Relaxed structures from a DFT study of trisilylamine adsorbed on Si(111), with one CH3 on each top Si atom

They can include metastable forms and reference structures, such as a clean host or a free molecule. Learned potentials proposed many of the starting structures, and made any amorphous part.

A slab (C9H45NSi57), relaxed in r2SCAN+rVV10 with the first 27 atoms held:
112
Lattice="11.531 0 0 -5.7655 9.9862 0 0 0 32" pbc="T T F"
H 1.919 1.111 5
H 5.762 1.111 5
H 9.606 1.111 5
H -0.003 4.44 5
H 3.841 4.44 5
H 7.684 4.44 5
H -1.925 7.769 5
H 1.919 7.769 5
H 5.762 7.769 5
Si 1.922 1.11 6.495
Si 5.766 1.11 6.495
Si 9.609 1.11 6.495
Si 0 4.438 6.495
Si 3.844 4.438 6.495
Si 7.687 4.438 6.495
Si -1.922 7.767 6.495
Si 1.922 7.767 6.495
Si 5.766 7.767 6.495
Si 0 0 7.28
Si 3.844 0 7.28
Si 7.687 0 7.28
Si -1.922 3.329 7.28
Si 1.922 3.329 7.28
Si 5.766 3.329 7.28
Si -3.844 6.657 7.28
Si 0 6.657 7.28
Si 3.844 6.657 7.28
Si -1.921 3.328 9.629
Si 1.922 3.327 9.629
Si 5.766 3.328 9.629
Si -3.843 6.657 9.629
Si 0.001 6.657 9.628
Si 3.844 6.657 9.629
Si -5.765 9.985 9.63
Si -1.922 9.985 9.629
Si 1.923 9.985 9.629
Si 0.001 2.217 10.416
Si 3.845 2.217 10.413
Si 7.689 2.217 10.413
Si -1.92 5.547 10.414
Si 1.923 5.546 10.413
Si 5.767 5.547 10.413
Si -3.842 8.875 10.417
Si 0.001 8.875 10.414
Si 3.845 8.875 10.417
Si 0.002 2.215 12.767
Si 3.844 2.215 12.762
Si 7.69 2.215 12.762
Si -1.92 5.545 12.763
Si 1.924 5.544 12.762
Si 5.768 5.546 12.762
Si -3.843 8.874 12.768
Si 0.002 8.873 12.763
Si 3.846 8.874 12.768
Si 3.848 4.434 13.549
Si 1.925 1.107 13.56
Si 5.767 1.107 13.551
Si 9.611 1.106 13.56
Si 0.003 4.435 13.553
Si 7.689 4.434 13.55
Si -1.919 7.763 13.555
Si 1.924 7.762 13.553
Si 5.768 7.763 13.56
C 1.927 1.109 15.466
C 5.775 1.108 15.456
C 9.612 1.106 15.467
C 0.007 4.44 15.459
C 3.849 4.429 15.454
C 7.69 4.439 15.455
C -1.909 7.759 15.461
C 1.92 7.755 15.459
C 5.771 7.761 15.467
H 6.391 0.293 15.84
H 6.176 2.045 15.846
H 4.464 3.616 15.844
H 2.837 4.299 15.84
H 6.68 4.316 15.85
H 0.401 5.383 15.845
H 8.088 5.379 15.839
H -1.289 6.945 15.843
H 0.906 7.622 15.843
H 2.532 0.289 15.858
H 10.218 0.285 15.855
H 0.915 0.997 15.858
H 4.767 0.98 15.854
H 8.6 0.991 15.858
H 2.336 2.044 15.855
H 10.02 2.04 15.858
H 0.626 3.631 15.851
H 8.307 3.63 15.85
H -1.002 4.312 15.855
H 4.239 5.367 15.851
H 2.535 6.942 15.851
H 6.377 6.941 15.855
H -2.917 7.629 15.859
H 4.759 7.647 15.86
H -1.511 8.697 15.854
H 2.31 8.694 15.857
H 6.18 8.695 15.857
H -2.095 5.344 17.911
H 2.222 5.41 17.919
H -0.003 9.099 17.923
H 0.412 4.032 18.774
N 0.044 6.61 18.844
H -2.371 7.582 18.815
H 2.093 8.217 18.784
Si 1.171 5.295 18.957
Si -1.657 6.288 18.966
Si 0.619 8.244 18.962
H 1.841 5.262 20.284
H -2.007 5.697 20.283
H 0.309 8.837 20.289

A slab (C9H45NSi57), relaxed in r2SCAN+rVV10 with the first 27 atoms held:
112
Lattice="11.531 0 0 -5.7655 9.9862 0 0 0 32" pbc="T T F"
H 1.919 1.111 5
H 5.762 1.111 5
H 9.606 1.111 5
H -0.003 4.44 5
H 3.841 4.44 5
H 7.684 4.44 5
H -1.925 7.769 5
H 1.919 7.769 5
H 5.762 7.769 5
Si 1.922 1.11 6.495
Si 5.766 1.11 6.495
Si 9.609 1.11 6.495
Si 0 4.438 6.495
Si 3.844 4.438 6.495
Si 7.687 4.438 6.495
Si -1.922 7.767 6.495
Si 1.922 7.767 6.495
Si 5.766 7.767 6.495
Si 0 0 7.28
Si 3.844 0 7.28
Si 7.687 0 7.28
Si -1.922 3.329 7.28
Si 1.922 3.329 7.28
Si 5.766 3.329 7.28
Si -3.844 6.657 7.28
Si 0 6.657 7.28
Si 3.844 6.657 7.28
Si 0.001 0.002 9.629
Si 3.845 0.001 9.629
Si 7.688 0.002 9.629
Si -1.921 3.33 9.629
Si 1.923 3.33 9.629
Si 5.766 3.33 9.629
Si -3.842 6.659 9.629
Si 0.001 6.659 9.629
Si 3.844 6.659 9.629
Si 0.001 2.221 10.415
Si 3.845 2.22 10.414
Si 7.689 2.221 10.414
Si -1.92 5.549 10.415
Si 1.923 5.549 10.415
Si 5.767 5.55 10.414
Si -3.842 8.878 10.413
Si 0.002 8.878 10.414
Si 3.845 8.878 10.414
Si 0.003 2.221 12.765
Si 3.845 2.221 12.764
Si 7.69 2.221 12.764
Si -1.919 5.548 12.765
Si 1.923 5.55 12.765
Si 5.767 5.55 12.763
Si -3.842 8.877 12.763
Si 0.002 8.877 12.764
Si 3.847 8.878 12.764
Si 1.925 1.109 13.554
Si 5.768 1.111 13.553
Si 9.613 1.111 13.554
Si 0.003 4.44 13.558
Si 3.846 4.441 13.553
Si 7.689 4.441 13.554
Si -1.92 7.768 13.553
Si 1.926 7.769 13.555
Si 5.768 7.769 13.556
C 1.928 1.117 15.46
C 5.771 1.116 15.46
C 9.61 1.109 15.46
C 0.009 4.443 15.464
C 3.86 4.442 15.458
C 7.699 4.444 15.46
C -1.917 7.78 15.458
C 1.928 7.771 15.461
C 5.773 7.772 15.462
H 8.596 0.989 15.845
H 2.329 2.057 15.842
H 6.18 2.052 15.848
H 4.478 3.627 15.839
H 8.315 3.63 15.845
H 4.264 5.378 15.847
H 8.101 5.381 15.848
H -1.514 8.722 15.835
H 6.184 8.706 15.849
H 2.542 0.306 15.857
H 6.378 0.297 15.853
H 10.218 0.293 15.853
H 0.918 0.998 15.855
H 4.759 1.004 15.855
H 10.008 2.046 15.854
H 0.618 3.626 15.854
H -1.002 4.328 15.859
H 2.854 4.314 15.861
H 6.692 4.319 15.862
H 0.416 5.38 15.851
H -1.302 6.971 15.857
H 2.539 6.956 15.853
H 6.378 6.952 15.853
H 0.916 7.649 15.851
H -2.927 7.665 15.855
H 4.762 7.661 15.857
H 2.326 8.708 15.854
H 3.56 2.295 17.985
H 7.813 2.443 17.974
H 0.092 8.68 17.982
H 8.131 0.163 18.745
H 5.388 3.713 18.727
H -2.075 9.544 18.662
N 5.731 1.145 18.975
Si 7.438 1.45 19.009
Si 4.618 2.474 19.009
Si -0.626 9.501 18.987
H 7.881 1.972 20.327
H 3.957 2.612 20.332
H -0.453 8.856 20.314

A slab (C9H45NSi57), relaxed in r2SCAN+rVV10 with the first 27 atoms held:
112
Lattice="11.531 0 0 -5.7655 9.9862 0 0 0 32" pbc="T T F"
H 1.919 1.111 5
H 5.762 1.111 5
H 9.606 1.111 5
H -0.003 4.44 5
H 3.841 4.44 5
H 7.684 4.44 5
H -1.925 7.769 5
H 1.919 7.769 5
H 5.762 7.769 5
Si 1.922 1.11 6.495
Si 5.766 1.11 6.495
Si 9.609 1.11 6.495
Si 0 4.438 6.495
Si 3.844 4.438 6.495
Si 7.687 4.438 6.495
Si -1.922 7.767 6.495
Si 1.922 7.767 6.495
Si 5.766 7.767 6.495
Si 0 0 7.28
Si 3.844 0 7.28
Si 7.687 0 7.28
Si -1.922 3.329 7.28
Si 1.922 3.329 7.28
Si 5.766 3.329 7.28
Si -3.844 6.657 7.28
Si 0 6.657 7.28
Si 3.844 6.657 7.28
Si 0 0.001 9.629
Si 3.843 0.001 9.629
Si 7.686 0 9.629
Si -1.922 3.329 9.629
Si 1.922 3.329 9.629
Si 5.766 3.329 9.629
Si -3.844 6.658 9.629
Si 0 6.658 9.629
Si 3.843 6.658 9.629
Si 0 2.22 10.414
Si 3.844 2.22 10.415
Si 7.688 2.219 10.415
Si -1.921 5.548 10.414
Si 1.922 5.548 10.414
Si 5.766 5.548 10.414
Si -3.843 8.877 10.414
Si 0 8.877 10.415
Si 3.844 8.877 10.413
Si -0.001 2.22 12.763
Si 3.845 2.22 12.765
Si 7.687 2.218 12.765
Si -1.921 5.548 12.763
Si 1.921 5.547 12.763
Si 5.766 5.546 12.763
Si -3.842 8.877 12.763
Si -0.001 8.877 12.765
Si 3.842 8.877 12.763
Si 5.766 7.767 13.548
Si 1.922 1.111 13.553
Si 5.766 1.109 13.557
Si 9.61 1.109 13.555
Si 0 4.438 13.556
Si 3.844 4.439 13.556
Si 7.689 4.437 13.553
Si -1.922 7.766 13.556
Si 1.921 7.765 13.552
C 1.926 1.113 15.458
C 5.768 1.111 15.464
C 9.618 1.109 15.461
C 0.002 4.439 15.462
C 3.843 4.446 15.462
C 7.689 4.438 15.459
C -1.923 7.762 15.462
C 1.923 7.769 15.458
C 5.767 7.769 15.454
H 2.536 0.296 15.846
H 10.231 0.293 15.849
H 2.33 2.049 15.848
H 6.676 4.321 15.847
H 4.245 5.385 15.848
H 6.385 6.958 15.846
H 4.756 7.642 15.846
H 2.327 8.707 15.843
H 6.163 8.71 15.843
H 6.379 0.294 15.854
H 0.915 0.993 15.853
H 4.756 0.991 15.856
H 8.609 0.986 15.859
H 6.171 2.047 15.853
H 10.022 2.045 15.852
H 0.604 3.617 15.853
H 4.455 3.634 15.858
H 8.297 3.62 15.851
H -1.011 4.33 15.854
H 2.832 4.328 15.854
H 0.414 5.372 15.851
H 8.092 5.374 15.851
H -1.313 6.946 15.853
H 2.535 6.955 15.851
H -2.936 7.64 15.851
H 0.912 7.651 15.852
H -1.525 8.699 15.856
H 5.692 5.307 17.994
H -3.613 8.936 17.984
H 3.658 9.058 17.989
H 0.294 0.352 18.68
H 7.829 6.218 18.707
H 3.374 6.748 18.69
Si 6.375 6.15 19.005
N 5.754 7.769 18.968
Si 4.041 8.04 18.997
Si -4.686 9.117 18.991
H 6.189 5.513 20.334
H 3.575 8.513 20.326
H -4.044 9.289 20.32
